Relaxed crystal structures

Ba2CaGa6 (P6/mmm), relaxed in r2SCAN:
{"group": "P6/mmm", "cell": {"a": 7.544, "c": 4.915}, "sites": [["Ca", "1a", 0, 0, 0], ["Ba", "2c", "1/3", "2/3", 0], ["Ga", "6k", 0.3272, 0, 0.5]]}

CaGaSi (P-6m2), relaxed in PBEsol:
{"group": "P-6m2", "cell": {"a": 4.106, "c": 4.278}, "sites": [["Ca", "1a", 0, 0, 0], ["Ga", "1d", "1/3", "2/3", 0.5], ["Si", "1f", "2/3", "1/3", 0.5]]}

CaBeGa (P-6m2), relaxed in PBEsol:
{"group": "P-6m2", "cell": {"a": 4.227, "c": 3.631}, "sites": [["Ca", "1a", 0, 0, 0], ["Ga", "1d", "1/3", "2/3", 0.5], ["Be", "1f", "2/3", "1/3", 0.5]]}

Sr2CaGa6 (P6/mmm), relaxed in r2SCAN:
{"group": "P6/mmm", "cell": {"a": 7.42, "c": 4.682}, "sites": [["Ca", "1a", 0, 0, 0], ["Sr", "2c", "1/3", "2/3", 0], ["Ga", "6k", 0.331, 0, 0.5]]}
